Relaxed structures: P6/mmm LaZn5(11-21) on Fm-3m TaN(100)

1 cell of LaZn5(11-21) on 5 of TaN(100), with [2-1-1-3] along [01-3]; the film is strained by +4.7% and −1.5% in the plane and −1.2% along its normal. The learned potential PET-MAD placed the film on the substrate, for up to three pairs of terminations. DFT then relaxed up to 6 Å on each side of the interface, with the rest of the substrate held and the rest of the film rigid, and the same atoms of each slab alone.

The interface (6 La, 30 N, 30 Ta and 30 Zn atoms), relaxed in r2SCAN+rVV10:
96
Lattice="3.1032 6.2063 0 -6.2063 3.1032 0 0 0 38.4" pbc="T T F"
N -3.381 3.003 6.608
N -0.277 3.003 6.608
N -3.381 6.106 6.608
N -0.277 6.106 6.608
N 2.826 6.106 6.608
Ta -1.831 1.448 6.969
Ta -4.934 4.551 6.969
Ta -1.831 4.551 6.969
Ta 1.272 4.551 6.969
Ta -1.831 7.654 6.969
Ta -3.341 3.025 8.894
Ta -0.238 3.025 8.894
Ta -3.341 6.128 8.894
Ta -0.238 6.128 8.894
Ta 2.865 6.128 8.894
N -1.789 1.476 9.145
N -4.892 4.58 9.145
N -1.789 4.58 9.145
N 1.314 4.58 9.145
N -1.789 7.683 9.145
N -3.404 3.011 11.149
N -0.301 3.011 11.149
N -3.404 6.114 11.149
N -0.301 6.114 11.149
N 2.802 6.114 11.149
Ta -1.844 1.462 11.36
Ta -4.947 4.565 11.36
Ta -1.844 4.565 11.36
Ta 1.259 4.565 11.36
Ta -1.844 7.668 11.36
Ta 0.033 3.128 13.34
Ta -3.118 6.263 13.334
Ta 0.033 6.287 13.344
Ta -0.008 0.045 13.356
Ta -3.114 3.151 13.371
N -1.53 4.707 13.537
N -1.554 1.616 13.694
N -4.666 4.683 13.688
N 1.532 4.707 13.657
N -1.563 7.787 13.666
N -0.07 3.24 15.61
N -3.255 6.15 15.598
N 3.033 6.153 15.642
N -3.215 3.154 15.669
Ta -1.681 4.752 15.664
N 0.037 6.187 15.676
Ta -1.547 1.611 15.892
Ta 1.562 4.63 15.931
Ta -4.924 4.675 15.851
Ta -1.633 7.666 15.863
N -1.578 4.622 17.732
Ta -3.025 2.995 17.834
N -4.582 4.681 17.894
Ta -3.028 6.326 17.855
Ta -0.26 6.304 17.904
Ta -0.068 0.076 17.973
Ta -0.211 2.955 17.986
N -1.717 1.377 18.124
N 1.382 4.636 18.053
N -1.609 7.955 18.093
Zn -3.978 4.724 19.937
Zn -1.799 3.386 20.503
Zn -1.822 6.038 20.536
Zn -1.873 8.601 20.505
Zn -0.176 1.447 20.629
La 1.281 4.548 20.594
Zn 0.199 7.5 21.758
Zn -0.8 2.737 22.841
Zn -0.855 5.301 22.822
Zn -2.333 7.41 22.823
La -3.856 4.249 22.932
Zn 2.379 6.413 22.892
Zn 1.312 4.204 23.99
Zn 0.258 2.007 25.118
Zn -1.261 4.085 25.116
Zn -2.775 6.166 25.116
La 0.293 7.186 25.118
Zn -2.81 8.74 25.117
Zn -3.814 3.994 26.237
Zn -0.156 0.782 27.33
Zn -1.667 2.875 27.334
La 1.406 3.854 27.332
Zn -1.716 5.435 27.332
Zn -1.761 8.015 27.334
Zn 0.384 6.917 28.449
Zn -0.591 4.718 29.535
Zn 2.482 5.743 29.534
Zn -0.645 2.105 29.559
La -3.721 3.717 29.577
Zn -2.114 6.784 29.56
Zn 1.491 3.608 30.819
Zn -1.126 3.464 31.74
Zn -2.549 8.162 31.737
La 0.473 6.655 31.76
Zn 0.488 1.423 31.854
Zn -2.61 5.56 31.864

The strained slab of P6/mmm LaZn5(11-21) alone (6 La and 30 Zn atoms), relaxed in r2SCAN+rVV10:
36
Lattice="3.1032 6.2063 0 -6.2063 3.1032 0 0 0 25.6" pbc="T T F"
Zn -4.146 4.412 6.824
Zn -2.022 3.147 7.375
Zn -1.982 8.332 7.376
Zn -0.376 1.259 7.472
La 1.074 4.269 7.538
Zn -2.167 5.833 7.473
Zn 0.089 7.228 8.525
Zn -0.894 2.563 9.726
Zn -0.998 5.127 9.728
Zn 2.22 6.199 9.727
Zn -2.532 7.189 9.726
La -4.011 4.012 9.836
Zn 1.167 3.998 10.864
Zn 0.126 1.835 12.001
Zn -1.392 3.913 12
Zn -2.906 5.994 12
La 0.162 7.014 12.002
Zn -2.942 8.568 12.001
Zn -3.945 3.822 13.12
Zn -0.287 0.61 14.214
Zn -1.798 2.703 14.218
La 1.275 3.682 14.216
Zn -1.847 5.263 14.216
Zn -1.892 7.843 14.217
Zn 0.253 6.745 15.333
Zn -0.777 1.933 16.443
Zn -0.723 4.546 16.419
Zn 2.351 5.571 16.418
Zn -2.246 6.612 16.444
La -3.852 3.545 16.461
Zn 1.36 3.436 17.703
Zn -1.257 3.291 18.624
La 0.342 6.483 18.644
Zn -2.681 7.99 18.621
Zn 0.357 1.251 18.738
Zn -2.741 5.388 18.748

The interface (6 La, 30 N, 30 Ta and 30 Zn atoms), relaxed in r2SCAN+rVV10:
96
Lattice="3.1032 6.2063 0 -6.2063 3.1032 0 0 0 40.32" pbc="T T F"
N -3.381 3.003 7.34
N -0.277 3.003 7.34
N -3.381 6.106 7.34
N -0.277 6.106 7.34
N 2.826 6.106 7.34
Ta -1.831 1.448 7.702
Ta -4.934 4.551 7.702
Ta -1.831 4.551 7.702
Ta 1.272 4.551 7.702
Ta -1.831 7.654 7.702
Ta -3.341 3.025 9.627
Ta -0.238 3.025 9.627
Ta -3.341 6.128 9.627
Ta -0.238 6.128 9.627
Ta 2.865 6.128 9.627
N -1.789 1.476 9.878
N -4.892 4.58 9.878
N -1.789 4.58 9.878
N 1.314 4.58 9.878
N -1.789 7.683 9.878
N -3.404 3.011 11.882
N -0.301 3.011 11.882
N -3.404 6.114 11.882
N -0.301 6.114 11.882
N 2.802 6.114 11.882
Ta -1.844 1.462 12.093
Ta -4.947 4.565 12.093
Ta -1.844 4.565 12.093
Ta 1.259 4.565 12.093
Ta -1.844 7.668 12.093
Ta 0.002 0.086 14.069
Ta -3.096 3.203 14.085
Ta 0.007 3.204 14.09
Ta -3.104 6.297 14.096
Ta 0.028 6.283 14.068
N -1.564 1.647 14.385
N -4.665 4.736 14.358
N -1.545 4.745 14.375
N 1.555 4.738 14.377
N -1.545 7.836 14.367
N -3.314 6.239 16.327
N -3.103 9.25 16.323
N -3.18 3.116 16.4
N -0.045 3.269 16.357
N 0.02 6.262 16.389
Ta -4.849 4.665 16.523
Ta -1.633 7.609 16.526
Ta -1.48 1.574 16.577
Ta -1.681 4.777 16.564
Ta 1.505 4.765 16.638
Ta -0.045 0.116 18.612
Ta -0.136 2.936 18.633
Ta -3.079 3.271 18.583
Ta -3.008 6.172 18.615
Ta -0.153 6.287 18.646
N -1.602 7.915 18.636
N -1.762 1.553 18.744
N -1.459 4.632 18.738
N -4.621 4.741 18.694
N 1.505 4.636 18.751
Zn -1.655 8.463 20.924
Zn -0.178 1.216 21.216
Zn -1.731 3.277 21.212
La 1.419 4.39 21.232
Zn -1.89 5.884 21.226
Zn 0.263 7.265 22.161
Zn -0.631 2.545 23.393
La -3.799 4.054 23.409
Zn -0.797 5.113 23.386
Zn -2.234 7.27 23.409
Zn 2.441 6.248 23.508
Zn 1.396 3.999 24.535
Zn -1.202 3.88 25.64
Zn -2.677 5.971 25.631
Zn 0.296 1.784 25.655
La 0.337 6.995 25.682
Zn -2.715 8.53 25.674
Zn -3.73 3.784 26.779
Zn -0.083 0.592 27.902
Zn -1.597 2.673 27.902
La 1.471 3.693 27.904
Zn -1.633 5.247 27.903
Zn -1.668 7.824 27.903
Zn 0.47 6.701 29.028
La -3.652 3.555 30.043
Zn -0.575 1.932 30.124
Zn -0.554 4.522 30.146
Zn 2.595 5.573 30.146
Zn -2.046 6.611 30.123
Zn 1.57 3.403 31.319
Zn 0.483 1.261 32.409
Zn -1.073 3.241 32.361
Zn -2.491 5.44 32.416
La 0.563 6.412 32.38
Zn -2.447 7.956 32.361
Zn -3.53 3.148 33.045

The strained slab of P6/mmm LaZn5(11-21) alone (6 La and 30 Zn atoms), relaxed in r2SCAN+rVV10:
36
Lattice="3.1032 6.2063 0 -6.2063 3.1032 0 0 0 25.6" pbc="T T F"
Zn -1.87 3.206 6.769
Zn -2.026 8.326 6.768
Zn -0.374 1.125 6.895
La 1.153 4.223 6.908
Zn -1.974 5.762 6.896
Zn 0.136 7.274 7.832
Zn -0.829 2.505 9.102
La -3.953 4.029 9.113
Zn -0.88 5.082 9.127
Zn 2.265 6.13 9.126
Zn -2.434 7.142 9.101
Zn 1.254 3.923 10.175
Zn 0.181 1.768 11.349
Zn -2.798 5.948 11.347
Zn -1.304 3.867 11.373
La 0.235 6.986 11.362
Zn -2.869 8.517 11.373
Zn -3.862 3.768 12.48
Zn -0.216 0.576 13.603
Zn -1.729 2.658 13.604
La 1.339 3.677 13.605
Zn -1.765 5.232 13.604
Zn -1.8 7.808 13.604
Zn 0.338 6.685 14.729
La -3.784 3.539 15.744
Zn -0.707 1.916 15.825
Zn -0.686 4.506 15.848
Zn 2.463 5.558 15.847
Zn -2.178 6.595 15.824
Zn 1.438 3.387 17.02
Zn 0.351 1.246 18.11
Zn -1.205 3.226 18.062
Zn -2.623 5.424 18.117
La 0.43 6.397 18.081
Zn -2.58 7.941 18.063
Zn -3.662 3.133 18.746
